Relaxed structures: Fm-3m BaO(100) on P-3m1 Nd2O3(0001)

5 cells of BaO(100) on 6 of Nd2O3(0001), with [011] along [11-20]; the film is strained by +2.3% and −1.5% in the plane and −0.1% along its normal. The learned potential PET-MAD placed the film on the substrate, for up to three pairs of terminations. DFT then relaxed up to 6 Å on each side of the interface, with the rest of the substrate held and the rest of the film rigid, and the same atoms of each slab alone.

The interface (35 Ba, 48 Nd and 107 O atoms), relaxed in r2SCAN+rVV10:
190
Lattice="3.8412 0 0 0 19.9593 0 0 0 56" pbc="T T F"
O 3.841 2.216 6.971
O 1.92 5.543 6.971
O 3.841 8.869 6.971
O 1.92 12.196 6.971
O 3.841 15.522 6.971
O 1.92 18.849 6.971
Nd 1.919 1.106 7.654
Nd 3.84 4.432 7.654
Nd 1.919 7.759 7.654
Nd 3.84 11.085 7.654
Nd 1.919 14.412 7.654
Nd 3.84 17.739 7.654
O 0.003 0.006 9.223
O 1.924 3.333 9.223
O 0.003 6.659 9.223
O 1.924 9.986 9.223
O 0.003 13.312 9.223
O 1.924 16.639 9.223
Nd 3.839 2.217 10.755
Nd 1.919 5.543 10.755
Nd 3.839 8.87 10.755
Nd 1.919 12.196 10.755
Nd 3.839 15.523 10.755
Nd 1.919 18.849 10.755
O 1.922 1.11 11.45
O 0.002 4.436 11.45
O 1.922 7.763 11.45
O 0.002 11.09 11.45
O 1.922 14.416 11.45
O 0.002 17.743 11.45
O 0 2.218 13.261
O 1.921 5.544 13.261
O 0 8.871 13.261
O 1.921 12.197 13.261
O 0 15.524 13.261
O 1.921 18.851 13.261
Nd 1.921 1.109 13.903
Nd 0 4.435 13.903
Nd 1.921 7.762 13.903
Nd 0 11.088 13.903
Nd 1.921 14.415 13.903
Nd 0 17.742 13.903
O 0 0 15.38
O 1.921 3.327 15.38
O 0 6.653 15.38
O 1.921 9.98 15.38
O 0 13.306 15.38
O 1.921 16.633 15.38
Nd 0 2.218 16.858
Nd 1.921 5.544 16.858
Nd 0 8.871 16.858
Nd 1.921 12.197 16.858
Nd 0 15.524 16.858
Nd 1.921 18.851 16.858
O 1.921 1.109 17.5
O 0 4.435 17.5
O 1.921 7.762 17.5
O 0 11.088 17.5
O 1.921 14.415 17.5
O 0 17.742 17.5
O 0 2.218 19.244
O 1.921 5.544 19.244
O 0 8.871 19.244
O 1.921 12.197 19.244
O 0 15.524 19.244
O 1.921 18.851 19.244
Nd 1.921 1.109 19.887
Nd 0 4.435 19.887
Nd 1.921 7.762 19.887
Nd 0 11.088 19.887
Nd 1.921 14.415 19.887
Nd 0 17.742 19.887
O 0 0 21.364
O 1.921 3.327 21.364
O 0 6.653 21.364
O 1.921 9.98 21.364
O 0 13.306 21.364
O 1.921 16.633 21.364
Nd 0 2.218 22.842
Nd 1.921 5.544 22.842
Nd 0 8.871 22.842
Nd 1.921 12.197 22.842
Nd 0 15.524 22.842
Nd 1.921 18.851 22.842
O 1.921 1.109 23.484
O 0 4.435 23.484
O 1.921 7.762 23.484
O 0 11.088 23.484
O 1.921 14.415 23.484
O 0 17.742 23.484
O 0.01 8.894 25.21
O 1.945 12.205 25.212
O 0.03 15.526 25.2
O 1.86 18.82 25.231
O 3.813 2.186 25.35
O 1.944 5.56 25.251
Nd 1.929 7.774 25.809
Nd 0.026 11.122 25.802
Nd 1.946 14.46 25.831
Nd 0.019 4.39 25.925
Nd 3.767 17.757 25.946
Nd 1.908 1.003 26.029
O 1.963 10.03 27.286
O 0.036 13.273 27.331
O 0.01 6.843 27.373
O 2.093 16.352 27.389
O 3.549 19.752 27.375
O 2.057 3.699 27.535
Nd 3.818 8.986 28.674
Nd 2.015 12.171 28.682
Nd 1.992 5.787 28.787
Nd 0.008 15.387 28.825
Nd 2.309 18.874 29.318
Nd 3.35 2.538 29.415
O 1.434 1.194 29.527
O 0.108 11.149 29.501
O 1.897 8.044 29.563
O 1.905 14.23 29.645
O 0.404 17.495 29.603
O 0.066 4.853 29.687
O 2.704 19.058 31.617
O 3.021 2.743 31.698
Ba 0.662 12.701 32.104
Ba 1.288 16.668 32.141
Ba 0.996 0.857 32.218
Ba 0.794 4.96 32.245
Ba 1.095 8.811 32.2
O 2.776 6.756 32.503
O 2.633 10.894 32.476
O 3.253 15.019 32.452
O 0.997 0.846 34.983
Ba 2.873 2.836 35.026
O 0.941 4.667 34.988
Ba 2.891 6.871 35.028
O 0.974 8.769 34.963
Ba 2.86 10.833 34.993
O 0.917 12.846 34.97
Ba 2.859 14.757 34.953
O 1.035 16.978 34.961
Ba 2.942 18.771 35.009
Ba 0.97 0.835 37.74
O 2.89 2.831 37.74
Ba 0.97 4.827 37.74
O 2.89 6.823 37.74
Ba 0.97 8.819 37.74
O 2.89 10.815 37.74
Ba 0.97 12.811 37.74
O 2.89 14.807 37.74
Ba 0.97 16.803 37.74
O 2.89 18.799 37.74
O 0.97 0.835 40.495
Ba 2.89 2.831 40.495
O 0.97 4.827 40.495
Ba 2.89 6.823 40.495
O 0.97 8.819 40.495
Ba 2.89 10.815 40.495
O 0.97 12.811 40.495
Ba 2.89 14.807 40.495
O 0.97 16.803 40.495
Ba 2.89 18.799 40.495
Ba 0.97 0.835 43.251
O 2.89 2.831 43.251
Ba 0.97 4.827 43.251
O 2.89 6.823 43.251
Ba 0.97 8.819 43.251
O 2.89 10.815 43.251
Ba 0.97 12.811 43.251
O 2.89 14.807 43.251
Ba 0.97 16.803 43.251
O 2.89 18.799 43.251
Ba 2.894 2.834 46.023
Ba 2.894 6.826 46.023
Ba 2.894 10.818 46.023
Ba 2.894 14.81 46.023
Ba 2.894 18.802 46.023
O 0.961 0.837 46.083
O 0.961 4.829 46.083
O 0.961 8.821 46.083
O 0.961 12.813 46.083
O 0.961 16.804 46.083
O 2.885 2.822 48.607
O 2.885 6.813 48.607
O 2.885 10.805 48.607
O 2.885 14.797 48.607
O 2.885 18.789 48.607
Ba 0.969 0.834 48.741
Ba 0.969 4.825 48.741
Ba 0.969 8.817 48.741
Ba 0.969 12.809 48.741
Ba 0.969 16.801 48.741

The strained slab of Fm-3m BaO(100) alone (35 Ba and 35 O atoms), relaxed in r2SCAN+rVV10:
70
Lattice="3.8412 0 0 0 19.9593 0 0 0 30.24" pbc="T T F"
Ba 0.974 0.772 6.886
Ba 0.975 4.764 6.885
Ba 0.976 8.757 6.885
Ba 0.975 12.749 6.885
Ba 0.978 16.741 6.886
O 2.892 2.756 7.02
O 2.89 6.747 7.02
O 2.895 10.739 7.02
O 2.893 14.73 7.02
O 2.891 18.723 7.019
O 0.976 0.77 9.522
O 0.976 4.762 9.523
O 0.977 8.755 9.522
O 0.977 12.746 9.522
O 0.977 16.739 9.522
Ba 2.896 2.768 9.601
Ba 2.896 6.76 9.601
Ba 2.9 10.751 9.602
Ba 2.898 14.742 9.601
Ba 2.897 18.736 9.602
Ba 0.979 0.772 12.37
O 2.9 2.768 12.37
Ba 0.979 4.764 12.37
O 2.9 6.76 12.37
Ba 0.979 8.756 12.37
O 2.9 10.752 12.37
Ba 0.979 12.748 12.37
O 2.9 14.743 12.37
Ba 0.979 16.739 12.37
O 2.9 18.735 12.37
O 0.979 0.772 15.126
Ba 2.9 2.768 15.126
O 0.979 4.764 15.126
Ba 2.9 6.76 15.126
O 0.979 8.756 15.126
Ba 2.9 10.752 15.126
O 0.979 12.748 15.126
Ba 2.9 14.743 15.126
O 0.979 16.739 15.126
Ba 2.9 18.735 15.126
Ba 0.979 0.772 17.882
O 2.9 2.768 17.882
Ba 0.979 4.764 17.882
O 2.9 6.76 17.882
Ba 0.979 8.756 17.882
O 2.9 10.752 17.882
Ba 0.979 12.748 17.882
O 2.9 14.743 17.882
Ba 0.979 16.739 17.882
O 2.9 18.735 17.882
O 0.971 0.774 20.713
Ba 2.904 2.771 20.654
O 0.971 4.766 20.713
Ba 2.904 6.763 20.654
O 0.971 8.757 20.713
Ba 2.904 10.755 20.654
O 0.971 12.749 20.713
Ba 2.904 14.747 20.654
O 0.971 16.741 20.713
Ba 2.904 18.738 20.654
O 2.894 2.758 23.237
O 2.894 6.75 23.237
O 2.894 10.742 23.237
O 2.894 14.734 23.237
O 2.894 18.726 23.237
Ba 0.979 0.77 23.372
Ba 0.979 4.762 23.372
Ba 0.979 8.754 23.372
Ba 0.979 12.746 23.372
Ba 0.979 16.738 23.372
